Relaxed surfaces of TiAsTe (Immm)

Miller indices refer to the conventional cell with roughly a = 3.6 Å, b = 5.2 Å, c = 12.8 Å. A slab's termination, or an adsorbate's site, needn't be the most stable one. Unless it was free, the lattice is the bulk crystal's, which may come from another functional.

A (001) slab (8 As, 8 Te and 8 Ti atoms), relaxed in RPBE:
24
Lattice="5.3773 0 0 0 7.2499 0 0 0 28.729" pbc="T T F"
Te 0.646 1.801 7.494
Te 4.036 5.426 8.337
Ti 0.199 0.156 9.576
Ti 0.208 3.465 9.569
As 4.127 1.807 11.012
As 1.386 5.438 11.009
As 1.45 1.808 11.189
As 4.031 5.438 11.165
Ti 0.069 3.628 12.573
Ti 0.078 7.246 12.594
Te 2.753 3.641 13.79
Te 2.764 7.229 13.799
Te 0.075 1.83 14.829
Te 0.065 5.417 14.838
Ti 2.766 1.813 16.034
Ti 2.758 5.43 16.055
As 4.138 0.001 17.439
As 1.343 3.62 17.461
As 1.439 0.001 17.618
As 4.076 3.62 17.619
Ti 2.889 1.654 19.053
Ti 2.897 5.593 19.06
Te 1.348 3.633 20.291
Te 3.342 0.008 21.133

A (001) slab with S added as an adsorbate (16 As, 1 S, 16 Te and 16 Ti atoms), relaxed in RPBE with the first 24 atoms held:
49
Lattice="5.3773 7.2499 0 -5.3773 7.2499 0 0 0 28.729" pbc="T T F"
Te 0.646 1.801 6.244
Te 0.646 9.051 6.244
Te -1.341 5.426 7.087
Te -1.341 12.676 7.087
Ti 0.208 3.465 8.319
Ti -5.178 7.406 8.326
Ti 0.199 7.406 8.326
Ti 0.208 10.715 8.319
As -1.25 1.807 9.762
As -3.991 5.438 9.759
As 1.386 5.438 9.759
As -1.25 9.057 9.762
As -1.347 5.438 9.915
As 4.031 5.438 9.915
As -3.928 9.058 9.939
As 1.45 9.058 9.939
Ti 0.069 3.628 11.323
Ti -5.3 7.246 11.344
Ti 0.078 7.246 11.344
Ti 0.069 10.878 11.323
Te -2.624 3.641 12.54
Te -2.614 7.229 12.549
Te 2.764 7.229 12.549
Te -2.624 10.891 12.54
Te 0.069 1.79 13.596
Te 0.078 5.442 13.594
Te 0.073 9.107 13.583
Te 0.075 12.648 13.595
Ti -2.65 9.089 14.741
Ti -2.571 5.423 14.839
Ti 2.755 5.419 14.79
Ti 2.778 9.064 14.793
As 1.347 3.611 16.2
As 4.109 7.135 16.236
As -1.244 7.367 16.218
As -1.28 3.561 16.298
As -3.904 7.169 16.29
As 1.446 7.399 16.295
As 1.311 10.87 16.265
As -1.395 10.935 16.481
Ti -2.729 8.997 17.677
Ti -2.185 5.619 17.907
Ti 2.211 5.591 17.851
Ti 3.257 8.775 17.981
S -0.03 5.482 18.677
Te 1.549 10.772 18.973
Te 0.463 2.122 19.288
Te 3.17 6.891 19.967
Te -2.872 7.466 20.007

A (001) slab (16 As, 16 Te and 16 Ti atoms), relaxed in RPBE with the first 24 atoms held:
48
Lattice="5.3773 7.2499 0 -5.3773 7.2499 0 0 0 28.729" pbc="T T F"
Te 0.646 1.801 6.244
Te 0.646 9.051 6.244
Te -1.341 5.426 7.087
Te -1.341 12.676 7.087
Ti 0.208 3.465 8.319
Ti -5.178 7.406 8.326
Ti 0.199 7.406 8.326
Ti 0.208 10.715 8.319
As -1.25 1.807 9.762
As -3.991 5.438 9.759
As 1.386 5.438 9.759
As -1.25 9.057 9.762
As -1.347 5.438 9.915
As 4.031 5.438 9.915
As -3.928 9.058 9.939
As 1.45 9.058 9.939
Ti 0.069 3.628 11.323
Ti -5.3 7.246 11.344
Ti 0.078 7.246 11.344
Ti 0.069 10.878 11.323
Te -2.624 3.641 12.54
Te -2.614 7.229 12.549
Te 2.764 7.229 12.549
Te -2.624 10.891 12.54
Te 0.077 1.815 13.572
Te 0.077 5.42 13.618
Te 0.072 9.088 13.584
Te 0.064 12.641 13.596
Ti -2.614 5.431 14.776
Ti 2.763 5.447 14.759
Ti -2.649 9.089 14.788
Ti 2.793 9.064 14.816
As 4.15 7.2 16.214
As -1.286 7.292 16.168
As -1.284 3.638 16.314
As 1.394 3.646 16.337
As -3.947 7.182 16.299
As 1.458 7.324 16.313
As 1.347 10.848 16.258
As -1.371 10.819 16.52
Ti 2.708 5.592 17.691
Ti -2.433 5.564 17.767
Ti -2.713 8.827 17.853
Ti 3.135 8.882 17.937
Te 0.249 2.167 18.994
Te 1.44 10.847 19.024
Te -1.856 7.196 19.831
Te 3.096 6.922 19.936
